Relaxed surfaces of CoAl (Pm-3m)

Miller indices refer to the conventional cell with roughly a = 2.8 Å. A slab's termination, or an adsorbate's site, needn't be the most stable one. Unless it was free, the lattice is the bulk crystal's, which may come from another functional.

A (110) slab (6 Al and 6 Co atoms), relaxed in RPBE:
12
Lattice="2.8739 0 0 0 4.0644 0 0 0 24.1809" pbc="T T F"
Al 1.437 0 6.91
Co 0 2.032 7.085
Al 1.437 2.032 9.031
Co 0 0 9.062
Al 1.437 0 11.069
Co 0 2.032 11.078
Co 0 0 13.103
Al 1.437 2.032 13.112
Co 0 2.032 15.119
Al 1.437 0 15.15
Co 0 0 17.096
Al 1.437 2.032 17.271

A (110) slab with H added as an adsorbate (24 Al, 24 Co and 1 H atoms), relaxed in RPBE with the first 24 atoms held:
49
Lattice="5.7479 4.0644 0 -5.7479 4.0644 0 0 0 24.1809" pbc="T T F"
Al -4.311 4.064 5.66
Al -1.437 4.064 5.66
Al 1.437 4.064 5.66
Al 4.311 4.064 5.66
Co -2.874 2.032 5.835
Co 0 2.032 5.835
Co 2.874 2.032 5.835
Co 0 6.097 5.835
Co 0 0 7.812
Al -1.437 2.032 7.781
Al 1.437 2.032 7.781
Co -2.874 4.064 7.812
Co 0 4.064 7.812
Co 2.874 4.064 7.812
Al -1.437 6.097 7.781
Al 1.437 6.097 7.781
Co -2.874 2.032 9.828
Co 0 2.032 9.828
Co 2.874 2.032 9.828
Al -4.311 4.064 9.819
Al -1.437 4.064 9.819
Al 1.437 4.064 9.819
Al 4.311 4.064 9.819
Co 0 6.097 9.828
Co -0.001 0.002 11.849
Co -2.873 4.066 11.849
Al -1.437 2.034 11.861
Al 1.437 2.035 11.859
Co -0.001 4.066 11.853
Co 2.875 4.066 11.853
Al -1.437 6.098 11.861
Al 1.437 6.098 11.858
Co -2.874 2.037 13.869
Co 0.002 2.035 13.87
Co 2.872 2.035 13.87
Al -4.311 4.067 13.879
Al -1.445 4.069 13.901
Al 1.437 4.069 13.892
Al 4.319 4.069 13.901
Co 0 6.101 13.869
Co -0.02 4.065 15.838
Co 2.894 4.065 15.838
Co -5.691 4.063 15.872
Co -2.93 4.063 15.872
Al -1.436 2.033 16.028
Al 1.437 2.081 15.999
Al -1.438 6.097 16.028
Al 1.437 6.052 15.997
H -4.311 4.242 16.852

A (110) slab with H added as an adsorbate (24 Al, 24 Co and 1 H atoms), relaxed in RPBE with the first 24 atoms held:
49
Lattice="5.7479 4.0644 0 -5.7479 4.0644 0 0 0 24.1809" pbc="T T F"
Al -4.311 4.064 5.66
Al -1.437 4.064 5.66
Al 1.437 4.064 5.66
Al 4.311 4.064 5.66
Co -2.874 2.032 5.835
Co 0 2.032 5.835
Co 2.874 2.032 5.835
Co 0 6.097 5.835
Co 0 0 7.812
Al -1.437 2.032 7.781
Al 1.437 2.032 7.781
Co -2.874 4.064 7.812
Co 0 4.064 7.812
Co 2.874 4.064 7.812
Al -1.437 6.097 7.781
Al 1.437 6.097 7.781
Co -2.874 2.032 9.828
Co 0 2.032 9.828
Co 2.874 2.032 9.828
Al -4.311 4.064 9.819
Al -1.437 4.064 9.819
Al 1.437 4.064 9.819
Al 4.311 4.064 9.819
Co 0 6.097 9.828
Co 2.874 4.064 11.849
Al -1.438 2.031 11.861
Al 1.437 2.028 11.858
Co -2.874 4.064 11.85
Co 0.001 4.06 11.853
Al -1.437 6.092 11.858
Al 1.438 6.095 11.861
Co -0.001 8.125 11.853
Co -2.874 2.049 13.871
Co 0.003 2.022 13.869
Al -4.318 4.059 13.901
Al -1.43 4.059 13.901
Al 1.443 4.062 13.89
Al 4.305 4.062 13.89
Co -2.874 6.091 13.859
Co -0.003 6.087 13.869
Co 0.036 4.029 15.842
Co 2.874 4.039 15.828
Co -0.036 8.094 15.842
Co -2.874 4.031 15.86
Al -1.439 2.014 16.015
Al 1.457 1.989 16.01
Al -1.457 6.053 16.01
Al 1.439 6.078 16.015
H -2.874 4.866 17.161

A (110) slab with CO added as an adsorbate (24 Al, 1 C, 24 Co and 1 O atoms), relaxed in RPBE with the first 24 atoms held:
50
Lattice="5.7479 4.0644 0 -5.7479 4.0644 0 0 0 24.1809" pbc="T T F"
Al -4.311 4.064 5.66
Al -1.437 4.064 5.66
Al 1.437 4.064 5.66
Al 4.311 4.064 5.66
Co -2.874 2.032 5.835
Co 0 2.032 5.835
Co 2.874 2.032 5.835
Co 0 6.097 5.835
Co 0 0 7.812
Al -1.437 2.032 7.781
Al 1.437 2.032 7.781
Co -2.874 4.064 7.812
Co 0 4.064 7.812
Co 2.874 4.064 7.812
Al -1.437 6.097 7.781
Al 1.437 6.097 7.781
Co -2.874 2.032 9.828
Co 0 2.032 9.828
Co 2.874 2.032 9.828
Al -4.311 4.064 9.819
Al -1.437 4.064 9.819
Al 1.437 4.064 9.819
Al 4.311 4.064 9.819
Co 0 6.097 9.828
Co 0 0 11.855
Al -1.436 2.03 11.857
Al 1.435 2.03 11.857
Co -2.872 4.065 11.854
Co 0 4.065 11.854
Co 2.872 4.065 11.854
Al -1.436 6.1 11.857
Al 1.435 6.1 11.857
Co -2.874 2.033 13.864
Co 0 2.006 13.878
Co 2.874 2.033 13.864
Al -4.304 4.065 13.905
Al -1.431 4.065 13.887
Al 1.431 4.065 13.887
Al 4.304 4.065 13.905
Co 0 6.125 13.878
Co -2.851 4.066 15.838
Co 0 4.066 15.825
Co 2.851 4.066 15.839
Co 0.001 0.001 15.992
Al -1.437 2.051 15.991
Al 1.437 2.051 15.99
Al -1.437 6.081 15.991
Al 1.437 6.08 15.99
C -5.746 4.063 17.74
O -5.745 4.062 18.906

A (110) slab with CO added as an adsorbate (24 Al, 1 C, 24 Co and 1 O atoms), relaxed in RPBE with the first 24 atoms held:
50
Lattice="5.7479 4.0644 0 -5.7479 4.0644 0 0 0 24.1809" pbc="T T F"
Al -4.311 4.064 5.66
Al -1.437 4.064 5.66
Al 1.437 4.064 5.66
Al 4.311 4.064 5.66
Co -2.874 2.032 5.835
Co 0 2.032 5.835
Co 2.874 2.032 5.835
Co 0 6.097 5.835
Co 0 0 7.812
Al -1.437 2.032 7.781
Al 1.437 2.032 7.781
Co -2.874 4.064 7.812
Co 0 4.064 7.812
Co 2.874 4.064 7.812
Al -1.437 6.097 7.781
Al 1.437 6.097 7.781
Co -2.874 2.032 9.828
Co 0 2.032 9.828
Co 2.874 2.032 9.828
Al -4.311 4.064 9.819
Al -1.437 4.064 9.819
Al 1.437 4.064 9.819
Al 4.311 4.064 9.819
Co 0 6.097 9.828
Co -2.873 4.064 11.849
Co 5.747 4.064 11.849
Al -1.437 2.031 11.859
Al 1.437 2.031 11.859
Co -0.001 4.064 11.852
Co 2.875 4.064 11.852
Al -1.437 6.096 11.859
Al 1.437 6.096 11.859
Co -0.002 2.037 13.873
Co 2.876 2.037 13.873
Al -4.311 4.063 13.881
Al -1.43 4.063 13.895
Al 1.437 4.063 13.883
Al 4.304 4.063 13.895
Co -0.002 6.089 13.873
Co 2.876 6.089 13.873
Co -2.838 4.063 15.828
Co 5.712 4.063 15.828
Co 0.113 4.063 15.922
Co 2.761 4.063 15.922
Al 1.437 1.936 15.972
Al -1.437 2.03 16.041
Al -1.437 6.095 16.041
Al 1.437 6.189 15.972
C 1.437 4.062 17.321
O 1.437 4.06 18.516
